Relaxed structures from a DFT study of an O vacancy near the interface of amorphous ZrO2 on amorphous Al2O3

They can include metastable forms and reference structures, such as a clean host or a free molecule. Learned potentials proposed many of the starting structures, and made any amorphous part.

A periodic cell (Al52O157Zr40, charge +1, net moment 1 μB), relaxed in r2SCAN:
249
Lattice="11 0 0 0 11 0 0 0 23.5601" pbc="T T T"
O 0.678 4.511 0.112
Al 3.265 7.117 0.051
Zr 0.007 6.554 0.151
Zr 1.094 9.447 0.344
O 2.307 0.151 0.518
Zr 4.58 2.462 0.484
O 9.585 3.094 0.497
O 3.726 5.377 0.496
O 7.053 7.22 0.564
Zr 8.136 1.764 0.826
Zr 4.459 10.026 0.929
O 10.091 8.281 1.057
Zr 8.033 8.897 1.057
O 1.677 7.53 1.22
O 4.38 7.777 1.356
O 8.627 10.928 1.444
O 0.826 1.923 1.641
O 7.432 4.959 1.612
O 6.298 9.907 1.606
O 4.452 1.073 1.825
Zr 5.371 5.867 1.865
O 4.998 3.715 2.037
Zr 10.989 3.804 2.15
O 10.23 5.859 2.104
O 0.804 9.762 2.385
O 6.997 1.646 2.606
O 3.373 9.895 2.599
Zr 2.035 0.564 2.732
O 1.618 4.306 3.034
Zr 10.655 7.997 3.064
O 8.447 8.923 3.103
Zr 2.972 7.954 3.184
O 3.932 6.167 3.34
Zr 8.262 5.315 3.435
O 6.624 6.692 3.376
Zr 7.42 10.786 3.42
Zr 5.204 2.386 3.62
O 9.484 3.583 3.573
O 1.286 7.018 3.85
O 3.32 1.544 4.023
O 9.05 0.686 4.243
O 6.926 3.907 4.243
O 0.97 0.726 4.441
O 9.383 6.941 4.387
O 6.066 9.582 4.429
Zr 2.633 5.032 4.577
O 4.377 3.909 4.687
Zr 7.448 7.95 4.878
O 10.93 8.93 4.949
Zr 8.359 2.481 5.042
O 6.468 1.438 5.141
O 3.419 8.474 5.067
Zr 10.418 10.794 5.541
O 1.804 3.404 5.602
O 7.513 5.967 5.694
O 8.516 9.584 5.682
Zr 2.334 1.414 5.936
Zr 5.782 4.786 5.988
Zr 10.853 7.144 6.108
Zr 4.753 9.466 6.128
O 1.569 5.932 6.158
O 4.145 0.445 6.268
O 10.059 1.958 6.276
O 10.168 5.156 6.283
O 4.132 5.958 6.409
O 6.471 8.319 6.645
O 7.723 3.43 6.734
O 1.302 10.866 6.762
O 4.86 3.278 7.189
Zr 0.731 4.113 7.193
Zr 5.755 1.431 7.433
Zr 8.48 5.219 7.548
O 1.086 8.095 7.462
O 7.79 0.801 7.611
Zr 7.803 9.692 7.589
O 9.934 10.456 7.594
Zr 2.851 6.909 7.697
O 9.374 7.298 7.663
O 1.604 2.326 7.882
O 3.741 8.761 7.938
O 5.816 10.371 7.915
O 6.409 5.312 7.962
Zr 9.553 1.62 8.252
O 10.015 3.732 8.434
O 1.525 5.442 8.538
Zr 0.763 9.883 8.465
O 4.003 1.014 8.879
Zr 5.1 4.224 9.043
O 6.19 2.425 9.219
O 4.096 6.068 9.415
O 0.026 0.764 9.515
O 8.393 9.276 9.494
Zr 4.322 10.053 9.532
O 8.586 5.574 9.58
Zr 2.259 1.786 9.773
O 3.215 3.657 9.769
O 2.209 10.438 9.827
Zr 9.476 7.439 9.921
O 0.06 8.727 10.048
O 8.93 2.166 10.129
O 5.794 8.499 10.149
O 2.291 7.417 10.264
Zr 2.115 5.339 10.489
O 0.823 3.707 10.644
Zr 9.6 4.048 10.633
O 5.846 10.955 10.679
Zr 5.642 1.893 11.114
O 5.599 4.052 11.08
O 10.661 6.065 11.095
Zr 4.496 7.272 11.08
Zr 7.293 9.614 11.199
O 3.718 1.615 11.443
Zr 10.199 0.844 11.464
O 3.688 9.117 11.459
O 8.468 7.845 11.608
Zr 1.572 8.949 11.575
O 1.302 1.43 11.757
O 8.228 0.332 11.944
O 8.249 4.457 12.164
O 3.256 5.917 12.191
O 6.183 6.559 12.223
O 10.184 2.719 12.279
Al 6.523 4.824 12.305
O 10.958 10.103 12.302
Al 0.895 3.164 12.37
Al 2.754 1.214 12.903
O 6.49 2.109 12.946
Al 10.782 6.278 12.875
O 1.146 7.455 13.017
Al 7.568 7.343 13.13
O 0.698 4.781 13.208
O 6.971 9.092 13.175
O 2.123 10.462 13.413
Al 8.124 1.329 13.53
O 2.233 2.889 13.549
O 9.117 6.311 13.701
O 4.277 0.619 13.786
Al 2.754 6.58 13.795
O 9.822 0.732 13.871
O 6.618 4.594 14.07
O 3.573 8.172 14.135
Al 0.326 10.667 14.065
Al 8.41 4.545 14.159
Al 5.635 1.516 14.395
Al 3.603 10.005 14.418
O 8.649 2.813 14.475
O 7.03 0.449 14.732
O 4.391 5.826 14.661
Al 1.528 4.087 14.835
Al 6.854 9.674 14.848
O 6.775 7.311 14.919
O 0.86 1.189 15.081
Al 10.228 2.114 15.097
O 1.958 5.828 15.243
Al 4.91 7.498 15.182
Al 5.395 4.572 15.328
O 10.817 9.626 15.398
O 10.832 3.829 15.49
O 5.182 9.476 15.457
O 5.228 2.749 15.617
O 8.221 9.167 15.847
O 3.113 10.837 15.938
O 8.423 5.199 15.987
Al 8.189 7.302 16.109
Al 2.193 1.347 16.208
O 2.396 3.193 16.162
O 9.967 7.067 16.404
O 9.656 1.214 16.517
Al 9.318 10.412 16.547
Al 10.248 5.189 16.61
Al 0.049 8.438 16.683
O 4.257 7.291 16.84
Al 2.31 6.251 16.98
O 5.842 4.87 17.076
Al 4.322 10.288 17.178
O 1.617 7.903 17.337
Al 5.525 2.347 17.386
Al 7.63 4.671 17.527
O 0.743 5.477 17.523
O 5.364 0.654 17.631
O 7.254 2.844 17.574
O 7.31 7.149 17.686
Al 8.534 1.658 17.765
O 10.336 9.672 17.815
O 8.024 10.981 17.818
O 2.497 1.542 17.92
Al 2.52 3.381 17.951
Al 5.552 7.569 17.998
O 9.583 4.401 18.136
O 3.188 5.139 18.093
O 5.453 9.283 18.177
O 2.929 10.067 18.369
O 4.408 3.12 18.62
Al 4.896 4.926 18.65
Al 6.747 10.316 18.804
Al 2.106 8.646 18.869
O 1.153 3.508 19.133
Al 0.163 5.004 19.19
O 9.136 2.066 19.344
O 7.586 5.127 19.278
Al 2.635 0.495 19.414
O 5.273 6.528 19.375
Al 10.658 10.357 19.411
Al 7.919 7.013 19.483
O 0.816 0.625 19.704
O 9.63 6.995 19.711
O 7.459 8.907 19.713
Al 8.793 3.854 19.79
O 0.68 8.997 19.858
O 1.073 6.256 20.13
O 3.046 7.917 20.145
O 6.645 0.457 20.261
Al 0.947 2.277 20.382
O 2.706 1.957 20.49
O 5.331 4.369 20.502
Al 3.93 3.177 20.591
Al 10.965 7.573 20.604
O 9.415 10.765 20.567
Al 8.244 1.262 20.711
O 10.24 4.272 20.733
O 3.742 10.61 20.723
Al 2.653 6.308 20.954
O 7.828 3.03 21.076
Al 5.683 6.051 21.199
O 7.169 7.011 21.213
O 2.945 4.526 21.298
Al 5.227 0.325 21.382
Al 7.152 8.756 21.433
Al 3.928 8.874 21.395
O 5.004 2.161 21.664
Al 6.36 3.431 21.854
O 4.314 6.984 21.934
O 5.596 9.518 21.955
O 0.379 2.395 22.075
O 0.052 8.088 22.313
Al 9.492 10.602 22.315
O 8.403 0.968 22.49
Al 10.298 3.855 22.533
O 6.359 5.038 22.622
O 1.922 6.345 22.611
O 8.372 9.265 22.598
O 9.37 5.51 22.938
O 3.051 8.927 23.009
Al 2.429 4.559 23.071
O 0.019 10.953 23.073
O 2.687 2.789 23.402
Al 1.225 1.526 23.462
O 6.539 2.622 23.499
Al 7.721 5.688 23.548

A periodic cell (Al52O157Zr40), relaxed in r2SCAN:
249
Lattice="11 0 0 0 11 0 0 0 23.5601" pbc="T T T"
O 0.691 4.503 0.126
Al 3.272 7.12 0.068
Zr 0.016 6.552 0.155
Zr 4.604 2.256 0.362
Zr 1.116 9.453 0.364
O 2.309 0.159 0.531
O 9.6 3.095 0.508
O 3.71 5.387 0.524
O 7.107 7.247 0.526
Zr 8.141 1.772 0.829
Zr 4.518 10.05 0.91
O 10.111 8.28 1.06
Zr 8.059 8.908 1.066
O 1.673 7.532 1.251
O 4.399 7.737 1.368
O 8.643 10.938 1.447
O 7.441 4.963 1.588
O 0.839 1.922 1.651
O 6.328 9.888 1.657
Zr 5.347 5.785 1.848
O 4.437 1.017 1.893
O 4.992 3.656 1.986
O 10.227 5.854 2.107
Zr 0.003 3.791 2.151
O 0.785 9.786 2.391
O 7.013 1.64 2.618
O 3.353 9.859 2.579
Zr 2.082 0.556 2.729
O 1.623 4.31 3.051
Zr 10.684 8.01 3.063
O 8.481 8.93 3.116
Zr 3.012 7.935 3.175
Zr 8.283 5.328 3.396
O 3.958 6.133 3.353
O 6.654 6.69 3.364
Zr 7.434 10.781 3.433
Zr 5.195 2.388 3.551
O 9.493 3.582 3.565
O 1.304 7.03 3.869
O 3.319 1.555 4.048
O 9.075 0.703 4.23
O 6.94 3.918 4.219
O 0.993 0.719 4.449
O 9.402 6.944 4.39
O 6.072 9.572 4.434
Zr 2.652 5.021 4.584
O 4.393 3.898 4.683
Zr 7.46 7.941 4.864
Zr 8.356 2.488 5.022
O 10.937 8.937 4.962
O 3.449 8.445 5.079
O 6.486 1.438 5.154
Zr 10.43 10.808 5.529
O 1.815 3.402 5.62
O 7.52 5.974 5.703
O 8.509 9.616 5.667
Zr 2.35 1.414 5.933
Zr 5.806 4.761 5.968
Zr 10.872 7.144 6.096
Zr 4.773 9.46 6.125
O 1.581 5.926 6.162
O 4.159 0.435 6.276
O 10.06 1.968 6.278
O 10.177 5.161 6.288
O 4.146 5.935 6.42
O 6.492 8.32 6.648
O 7.71 3.444 6.717
O 1.319 10.871 6.775
O 4.862 3.269 7.184
Zr 0.736 4.117 7.197
Zr 5.777 1.433 7.407
Zr 8.482 5.231 7.541
O 1.101 8.092 7.461
O 7.807 0.805 7.623
Zr 7.819 9.694 7.579
O 9.948 10.455 7.588
Zr 2.87 6.904 7.684
O 9.383 7.311 7.661
O 1.593 2.33 7.902
O 3.756 8.755 7.945
O 5.831 10.376 7.92
O 6.416 5.311 7.962
Zr 9.572 1.617 8.249
O 10.014 3.737 8.434
O 1.533 5.449 8.543
Zr 0.773 9.878 8.457
O 4.008 1.02 8.893
Zr 5.103 4.226 9.026
O 6.196 2.43 9.21
O 4.097 6.071 9.418
O 0.032 0.755 9.523
O 8.401 9.284 9.497
Zr 4.329 10.058 9.527
O 8.594 5.585 9.577
Zr 2.263 1.785 9.776
O 3.22 3.657 9.774
O 2.216 10.435 9.829
Zr 9.482 7.447 9.918
O 8.941 2.167 10.126
O 0.069 8.727 10.054
O 5.798 8.503 10.154
O 2.298 7.42 10.288
Zr 2.125 5.341 10.49
Zr 9.606 4.053 10.625
O 0.826 3.717 10.651
O 5.846 10.96 10.691
Zr 5.638 1.902 11.1
O 5.607 4.063 11.068
O 10.664 6.071 11.098
Zr 4.493 7.281 11.082
Zr 7.298 9.62 11.196
Zr 10.202 0.848 11.464
O 3.72 1.625 11.458
O 3.694 9.126 11.466
O 8.47 7.851 11.608
Zr 1.576 8.957 11.58
O 1.302 1.438 11.762
O 8.232 0.339 11.944
O 8.254 4.466 12.156
O 3.26 5.918 12.202
O 6.185 6.572 12.22
O 10.181 2.726 12.275
Al 6.53 4.837 12.291
O 10.957 10.107 12.31
Al 0.89 3.172 12.376
Al 2.752 1.223 12.914
O 6.485 2.118 12.936
Al 10.786 6.283 12.876
O 1.15 7.459 13.026
Al 7.569 7.353 13.132
O 0.69 4.784 13.221
O 6.978 9.104 13.177
O 2.119 10.477 13.42
Al 8.124 1.344 13.523
O 2.221 2.89 13.562
O 9.121 6.319 13.699
O 4.266 0.637 13.814
Al 2.76 6.589 13.807
O 9.823 0.746 13.873
O 6.623 4.62 14.057
O 3.565 8.188 14.147
Al 0.321 10.675 14.076
Al 8.413 4.559 14.15
Al 5.632 1.538 14.397
Al 3.594 10.017 14.434
O 8.648 2.826 14.471
O 7.031 0.47 14.727
O 4.392 5.859 14.668
Al 6.855 9.697 14.846
Al 1.524 4.083 14.85
O 6.78 7.319 14.919
O 0.845 1.19 15.114
Al 10.216 2.117 15.113
Al 4.915 7.529 15.193
Al 5.406 4.608 15.319
O 1.958 5.826 15.253
O 10.811 9.63 15.403
O 10.827 3.829 15.503
O 5.187 9.493 15.452
O 5.225 2.799 15.586
O 8.215 9.181 15.85
O 8.422 5.208 15.984
O 3.083 10.813 15.956
Al 8.19 7.314 16.111
Al 2.186 1.336 16.237
O 2.39 3.189 16.179
O 9.967 7.078 16.404
O 9.611 1.214 16.521
Al 10.237 5.19 16.618
Al 9.297 10.416 16.572
Al 0.048 8.451 16.691
O 4.293 7.338 16.855
Al 2.277 6.25 16.993
O 5.844 4.886 17.074
Al 4.332 10.309 17.189
O 1.617 7.912 17.341
Al 5.5 2.397 17.358
O 5.311 0.719 17.544
Al 7.633 4.665 17.522
O 0.723 5.487 17.538
O 7.239 2.852 17.559
O 7.328 7.172 17.691
Al 8.493 1.649 17.779
O 10.335 9.687 17.824
O 2.489 1.538 17.945
O 7.998 10.972 17.858
Al 2.526 3.381 17.969
Al 5.581 7.619 18.011
O 9.574 4.384 18.129
O 3.184 5.166 18.092
O 5.49 9.335 18.201
O 2.953 10.067 18.394
O 4.396 3.155 18.61
Al 4.896 4.968 18.65
Al 2.117 8.649 18.878
Al 6.794 10.283 18.92
O 1.153 3.518 19.142
Al 0.148 5.012 19.209
O 9.103 2.062 19.349
O 7.587 5.124 19.265
O 5.296 6.571 19.376
Al 10.674 10.367 19.425
Al 2.678 0.49 19.455
Al 7.938 6.988 19.489
O 0.842 0.619 19.736
O 9.658 6.944 19.69
Al 8.784 3.847 19.793
O 7.5 8.864 19.756
O 0.676 8.986 19.85
O 1.082 6.246 20.147
O 3.042 7.912 20.157
O 6.633 0.421 20.356
Al 0.972 2.28 20.392
O 2.728 1.972 20.493
O 5.328 4.412 20.477
Al 3.941 3.205 20.589
Al 10.971 7.561 20.604
O 9.417 10.77 20.562
Al 8.222 1.268 20.736
O 10.232 4.26 20.735
O 3.771 10.607 20.763
Al 2.654 6.307 20.984
O 7.808 3.044 21.076
Al 5.68 6.065 21.203
O 7.211 6.963 21.226
O 2.943 4.526 21.316
Al 3.932 8.867 21.406
Al 7.17 8.705 21.48
Al 5.221 0.301 21.604
O 5.005 2.233 21.665
Al 6.354 3.462 21.871
O 4.296 6.957 21.937
O 5.602 9.397 21.97
O 0.394 2.4 22.081
O 0.045 8.073 22.308
Al 9.513 10.612 22.311
O 8.46 1 22.498
Al 10.309 3.851 22.542
O 6.335 5.061 22.637
O 1.92 6.343 22.637
O 8.392 9.283 22.604
O 9.384 5.501 22.934
O 3.05 8.915 23.022
Al 2.45 4.54 23.097
O 0.045 10.947 23.06
O 2.705 2.769 23.406
Al 1.235 1.526 23.471
O 6.564 2.654 23.505
Al 7.728 5.703 23.525

A periodic cell (Al52O157Zr40, charge +2), relaxed in r2SCAN:
249
Lattice="11 0 0 0 11 0 0 0 23.5601" pbc="T T T"
O 6.473 2.655 0.01
Al 3.249 7.043 0.067
O 0.683 4.475 0.171
Zr 0.01 6.537 0.172
Zr 1.11 9.424 0.324
O 2.293 0.126 0.534
O 9.572 3.082 0.516
O 7.06 7.263 0.532
Zr 4.527 2.281 0.637
O 3.697 5.323 0.561
Zr 8.098 1.766 0.783
Zr 4.54 9.777 0.933
O 10.124 8.278 1.074
Zr 8.053 8.91 1.095
O 1.671 7.529 1.278
O 4.393 7.667 1.366
O 8.619 10.935 1.487
O 7.499 5.019 1.556
O 0.797 1.87 1.667
Zr 5.41 5.786 1.844
O 6.323 9.783 1.752
O 5.151 3.725 2.063
O 10.245 5.857 2.14
Zr 0.027 3.764 2.15
O 0.791 9.808 2.405
O 3.964 1.452 2.479
O 6.908 1.541 2.523
O 3.415 9.838 2.58
Zr 2.015 0.493 2.713
Zr 10.687 8.028 3.07
O 8.545 8.923 3.136
O 1.595 4.193 3.205
Zr 3.019 7.889 3.229
Zr 8.331 5.365 3.341
O 3.965 6.092 3.4
O 6.68 6.697 3.381
Zr 7.589 10.806 3.499
O 9.52 3.615 3.555
Zr 5.429 2.47 3.665
O 1.302 7.051 3.904
O 9.271 0.798 4.202
O 6.993 3.935 4.227
O 9.413 6.968 4.42
O 6.121 9.602 4.417
O 1.386 0.81 4.571
O 4.39 3.794 4.732
Zr 2.678 4.972 4.661
Zr 7.479 7.973 4.886
O 10.963 8.992 4.979
O 6.752 1.419 5.107
Zr 8.549 2.564 5.086
O 3.498 8.474 5.083
Zr 10.637 10.891 5.515
O 8.509 9.735 5.613
O 7.479 6.03 5.776
O 4.316 0.654 5.864
O 2.013 3.356 5.888
Zr 5.792 4.827 6.005
Zr 4.827 9.574 6.047
Zr 10.852 7.151 6.097
O 1.533 5.915 6.161
O 10.162 2.083 6.298
O 10.105 5.141 6.261
O 4.096 5.927 6.407
Zr 2.557 1.458 6.555
O 7.59 3.422 6.737
O 6.512 8.43 6.659
O 1.409 10.878 6.883
O 4.83 3.273 7.181
Zr 0.653 4.164 7.203
Zr 6.002 1.587 7.284
O 1.105 8.104 7.455
Zr 7.85 9.82 7.546
O 10.026 10.489 7.526
Zr 8.429 5.262 7.591
O 7.948 0.898 7.675
Zr 2.853 6.939 7.703
O 9.397 7.295 7.666
O 5.809 10.579 7.793
O 3.784 8.807 7.911
O 6.357 5.29 7.992
O 1.183 2.335 8.095
Zr 9.756 1.665 8.321
O 3.554 1.027 8.467
O 9.919 3.829 8.463
O 1.467 5.491 8.548
Zr 0.734 9.826 8.539
Zr 5.019 4.187 9.057
O 6.066 2.359 9.216
O 4.048 6.061 9.404
O 8.374 9.322 9.464
Zr 4.259 10.098 9.477
O 10.98 0.639 9.647
O 8.511 5.632 9.614
O 3.132 3.647 9.74
Zr 2.116 1.808 9.866
Zr 9.427 7.465 9.936
O 2.182 10.427 9.883
O 8.974 2.18 10.135
O 5.736 8.549 10.089
O 0.04 8.698 10.102
O 2.291 7.46 10.261
O 5.799 0 10.53
Zr 2.065 5.373 10.493
O 0.795 3.713 10.676
Zr 9.559 4.093 10.668
O 5.561 4.021 11.085
O 10.621 6.068 11.11
Zr 4.45 7.312 11.063
Zr 5.686 1.886 11.182
Zr 7.22 9.638 11.159
O 3.723 1.542 11.358
O 3.685 9.16 11.449
Zr 10.104 0.866 11.556
O 8.41 7.899 11.598
Zr 1.556 8.983 11.634
O 1.267 1.453 11.807
O 8.087 0.415 11.944
O 8.186 4.455 12.153
O 3.224 5.944 12.18
O 6.142 6.587 12.186
O 10.149 2.763 12.318
Al 6.468 4.85 12.305
O 10.914 10.119 12.332
Al 0.862 3.194 12.414
Al 2.75 1.23 12.897
Al 10.754 6.293 12.897
O 6.423 2.162 13.032
O 1.117 7.466 13.025
Al 7.514 7.378 13.125
O 6.908 9.136 13.145
O 0.68 4.806 13.234
O 2.092 10.479 13.403
Al 8.047 1.364 13.587
O 2.233 2.909 13.553
O 9.073 6.327 13.678
O 4.237 0.643 13.803
Al 2.743 6.584 13.817
O 9.763 0.755 13.862
O 6.584 4.666 14.069
O 3.526 8.196 14.136
Al 0.29 10.69 14.093
Al 8.366 4.578 14.175
Al 3.556 10.019 14.437
Al 5.571 1.533 14.48
O 8.604 2.844 14.499
O 4.36 5.881 14.662
O 6.981 0.463 14.763
Al 6.816 9.683 14.847
Al 1.508 4.088 14.871
O 6.749 7.36 14.906
O 0.804 1.21 15.098
Al 10.176 2.136 15.126
Al 4.875 7.551 15.201
Al 5.369 4.636 15.336
O 1.936 5.829 15.268
O 10.784 9.643 15.411
O 10.799 3.841 15.504
O 5.142 9.498 15.451
O 5.168 2.844 15.598
O 8.189 9.184 15.845
O 8.387 5.225 15.99
O 3.026 10.803 15.953
Al 8.168 7.319 16.113
Al 2.142 1.333 16.248
O 2.353 3.185 16.195
O 9.949 7.08 16.393
O 9.566 1.213 16.521
Al 10.206 5.195 16.629
Al 9.268 10.412 16.58
Al 0.027 8.453 16.692
O 4.288 7.352 16.869
Al 2.233 6.244 17.013
O 5.813 4.901 17.093
Al 4.308 10.309 17.18
O 1.595 7.912 17.348
O 5.251 0.749 17.434
Al 5.456 2.424 17.36
Al 7.605 4.67 17.537
O 7.199 2.858 17.559
O 0.685 5.487 17.556
O 7.321 7.166 17.702
Al 8.441 1.644 17.78
O 10.307 9.679 17.83
O 7.975 10.957 17.878
O 2.436 1.531 17.958
Al 2.491 3.376 17.986
Al 5.576 7.627 18.023
O 9.53 4.387 18.139
O 3.152 5.177 18.116
O 5.49 9.353 18.207
O 2.946 10.061 18.41
O 4.354 3.156 18.623
Al 4.865 4.978 18.67
Al 2.103 8.642 18.883
Al 6.822 10.223 18.956
O 1.118 3.517 19.158
Al 0.102 5.007 19.225
O 7.551 5.11 19.293
O 9.037 2.059 19.358
O 5.302 6.583 19.401
Al 10.648 10.357 19.427
Al 2.637 0.481 19.464
Al 7.921 6.952 19.513
O 9.643 6.907 19.723
O 0.804 0.612 19.759
Al 8.738 3.831 19.82
O 7.488 8.802 19.797
O 0.655 8.977 19.856
O 1.053 6.22 20.177
O 3.016 7.883 20.164
O 6.611 0.384 20.359
Al 0.949 2.279 20.404
O 2.699 1.955 20.507
O 5.292 4.41 20.492
Al 3.929 3.175 20.59
Al 10.961 7.55 20.614
O 9.383 10.759 20.563
Al 8.179 1.259 20.739
O 10.197 4.227 20.754
O 3.727 10.591 20.802
Al 2.631 6.268 20.988
O 7.777 3.033 21.136
Al 5.658 6.039 21.215
O 2.913 4.484 21.338
O 7.219 6.91 21.301
Al 3.915 8.839 21.396
Al 7.149 8.661 21.52
Al 5.184 0.319 21.564
O 4.999 2.194 21.63
Al 6.294 3.426 21.918
O 4.264 6.912 21.952
O 5.578 9.357 21.963
O 0.395 2.396 22.11
O 0.071 8.076 22.327
Al 9.491 10.586 22.302
O 8.398 0.95 22.506
Al 10.288 3.836 22.553
O 8.383 9.256 22.631
O 6.281 5.042 22.675
O 1.895 6.296 22.658
O 9.391 5.512 22.942
O 3.042 8.849 23.032
Al 2.438 4.5 23.104
O 0.017 10.931 23.07
O 4.987 0.419 23.401
Al 7.707 5.756 23.44
Al 1.21 1.484 23.474
O 2.712 2.743 23.481

A periodic cell (Al52O157Zr40), relaxed in r2SCAN:
249
Lattice="11 0 0 0 11 0 0 0 23.5601" pbc="T T T"
Al 7.704 5.64 0.019
O 0.622 4.459 0.073
Zr 10.975 6.523 0.147
O 3.674 5.143 0.37
Zr 1.214 9.346 0.404
O 2.44 0.107 0.531
O 9.524 3.035 0.499
Zr 4.477 3.071 0.644
O 7.037 7.196 0.577
Zr 8.027 1.761 0.806
Zr 4.208 9.923 0.88
O 1.713 7.343 1.142
O 10.133 8.273 1.107
Zr 7.984 8.901 1.104
O 4.369 7.733 1.236
O 8.581 10.964 1.46
O 0.889 1.896 1.618
O 6.252 9.87 1.591
O 7.508 4.99 1.674
O 4.196 1.613 1.878
Zr 5.463 6.099 2.03
Zr 10.993 3.741 2.14
O 10.213 5.785 2.124
O 5.13 4.063 2.233
O 1.068 9.586 2.489
O 6.913 1.697 2.614
Zr 2.253 0.686 2.782
O 3.684 10.181 2.82
O 1.633 4.299 2.984
Zr 2.873 8.208 2.955
Zr 10.683 7.986 3.109
O 8.424 8.962 3.138
O 3.891 6.365 3.332
Zr 7.295 10.806 3.334
Zr 8.357 5.297 3.475
O 6.681 6.727 3.466
O 9.502 3.531 3.602
Zr 5.189 2.568 3.702
O 1.287 6.991 3.798
O 3.356 1.718 4.18
O 8.904 0.605 4.364
O 1.023 0.746 4.423
O 6.981 3.953 4.361
O 9.407 6.954 4.417
Zr 2.561 5.236 4.478
O 6.143 9.649 4.532
O 4.354 4.14 4.707
Zr 7.5 8 4.968
O 3.38 8.636 4.982
O 10.996 8.955 4.957
Zr 8.336 2.464 5.108
O 6.355 1.574 5.215
O 1.806 3.526 5.583
Zr 10.447 10.815 5.554
O 7.544 6.005 5.785
O 8.68 9.399 5.847
Zr 2.291 1.504 5.969
Zr 5.711 4.978 6.031
Zr 4.671 9.482 6.113
O 10.15 1.962 6.246
O 1.579 6.051 6.191
Zr 10.835 7.216 6.166
O 4.079 0.468 6.337
O 10.188 5.205 6.291
O 4.168 6.173 6.493
O 6.453 8.362 6.696
O 1.278 10.912 6.786
O 7.949 3.345 6.89
O 4.873 3.364 7.172
Zr 0.767 4.186 7.175
Zr 5.701 1.457 7.394
O 7.753 0.824 7.482
O 1.055 8.18 7.517
Zr 8.513 5.226 7.587
Zr 7.77 9.735 7.631
O 9.91 10.571 7.641
Zr 2.807 6.997 7.777
O 9.426 7.267 7.766
O 1.665 2.403 7.879
O 6.441 5.313 7.994
O 3.713 8.832 7.969
O 5.799 10.431 7.983
Zr 9.469 1.725 8.183
O 10.089 3.787 8.472
Zr 0.724 9.98 8.493
O 1.531 5.481 8.569
O 3.992 1.068 8.942
Zr 5.107 4.244 9.05
O 6.176 2.437 9.204
O 4.116 6.09 9.446
O 0.036 0.887 9.499
O 8.388 9.297 9.512
Zr 4.311 10.101 9.548
O 8.575 5.575 9.632
Zr 2.23 1.83 9.791
O 3.224 3.69 9.796
Zr 9.491 7.447 9.942
O 2.187 10.483 9.867
O 8.895 2.205 10.111
O 0.052 8.768 10.068
O 2.298 7.441 10.246
O 5.794 8.521 10.161
Zr 2.125 5.349 10.506
Zr 9.611 4.055 10.633
O 0.842 3.711 10.668
O 5.824 10.964 10.75
Zr 5.602 1.911 11.089
O 5.61 4.066 11.084
O 10.68 6.083 11.105
Zr 4.504 7.296 11.089
Zr 7.286 9.621 11.214
Zr 10.196 0.855 11.425
O 3.685 1.652 11.47
O 3.681 9.132 11.475
O 8.47 7.861 11.629
Zr 1.569 8.967 11.571
O 1.276 1.43 11.787
O 8.242 0.334 11.932
O 8.261 4.47 12.185
O 3.252 5.941 12.201
O 6.186 6.571 12.229
O 10.169 2.711 12.278
Al 6.536 4.838 12.298
O 10.944 10.117 12.294
Al 0.88 3.164 12.383
Al 2.732 1.215 12.915
O 6.478 2.094 12.923
Al 10.78 6.288 12.885
O 1.144 7.464 13.032
Al 7.569 7.35 13.14
O 0.676 4.781 13.216
O 6.959 9.093 13.192
O 2.113 10.446 13.397
Al 8.115 1.323 13.513
O 2.228 2.902 13.552
O 9.116 6.323 13.716
O 4.254 0.616 13.799
Al 2.747 6.588 13.803
O 9.795 0.709 13.893
Al 0.314 10.662 14.044
Al 8.405 4.535 14.142
O 6.614 4.596 14.06
O 3.575 8.168 14.149
Al 5.625 1.511 14.376
Al 3.588 9.994 14.406
O 8.636 2.802 14.472
O 7.022 0.449 14.725
O 4.382 5.828 14.674
Al 1.519 4.073 14.832
O 6.769 7.293 14.927
Al 6.857 9.679 14.859
O 0.862 1.179 15.044
Al 10.217 2.097 15.085
O 1.949 5.81 15.238
Al 4.914 7.494 15.193
Al 5.395 4.572 15.315
O 10.824 9.616 15.392
O 10.821 3.805 15.475
O 5.187 9.468 15.472
O 5.219 2.762 15.578
O 8.236 9.142 15.832
O 3.081 10.787 15.926
O 8.41 5.177 15.977
Al 8.191 7.271 16.098
Al 2.191 1.314 16.184
O 2.382 3.17 16.156
O 9.968 7.035 16.388
O 9.685 1.201 16.521
Al 9.362 10.391 16.507
Al 10.224 5.149 16.593
Al 0.047 8.404 16.664
O 4.287 7.299 16.857
Al 2.263 6.197 16.977
O 5.843 4.834 17.074
Al 4.345 10.244 17.147
Al 5.509 2.336 17.338
O 1.609 7.856 17.307
O 5.305 0.66 17.518
Al 7.635 4.62 17.524
O 0.713 5.423 17.506
O 7.247 2.798 17.56
O 7.332 7.11 17.694
Al 8.534 1.62 17.753
O 10.339 9.627 17.808
O 8.055 10.932 17.76
O 2.462 1.506 17.895
Al 2.483 3.345 17.945
Al 5.575 7.536 18.013
O 9.546 4.339 18.107
O 3.173 5.113 18.078
O 5.518 9.266 18.2
O 2.938 10.01 18.326
O 4.387 3.09 18.591
Al 4.879 4.887 18.633
Al 2.117 8.589 18.833
Al 6.912 10.16 18.793
O 1.105 3.461 19.111
Al 0.121 4.977 19.182
O 9.139 2.011 19.338
O 7.578 5.061 19.288
Al 2.612 0.442 19.362
O 5.301 6.466 19.373
Al 10.669 10.286 19.418
Al 7.954 6.921 19.491
O 0.807 0.569 19.671
O 9.676 6.851 19.655
O 7.593 8.807 19.733
Al 8.784 3.79 19.795
O 0.698 8.925 19.842
O 6.76 0.362 20.145
O 1.103 6.216 20.052
O 3.099 7.841 20.062
O 2.688 1.891 20.45
Al 0.933 2.223 20.363
Al 3.948 3.074 20.535
O 5.338 4.292 20.508
Al 10.978 7.49 20.581
O 3.735 10.546 20.646
O 9.468 10.71 20.614
Al 8.301 1.192 20.723
O 10.219 4.246 20.725
Al 2.679 6.239 20.868
Al 5.277 0.243 21.106
O 7.855 2.957 21.109
O 2.927 4.447 21.165
Al 5.71 5.961 21.202
O 7.18 6.954 21.225
Al 3.948 8.804 21.322
O 5.082 1.988 21.457
Al 7.203 8.702 21.457
Al 6.338 3.312 21.83
O 5.619 9.522 21.839
O 4.325 6.888 21.899
O 0.347 2.348 22.05
O 10.968 7.982 22.278
Al 9.556 10.564 22.384
O 8.398 0.905 22.502
Al 10.242 3.802 22.531
O 1.904 6.255 22.507
O 6.375 4.938 22.625
O 8.385 9.241 22.641
Al 2.304 4.47 22.901
O 9.331 5.454 22.938
O 3.025 8.829 22.862
O 0.109 10.924 23.113
O 2.666 2.737 23.279
Al 1.259 1.456 23.445
O 6.34 2.534 23.505
Al 3.246 6.976 23.542
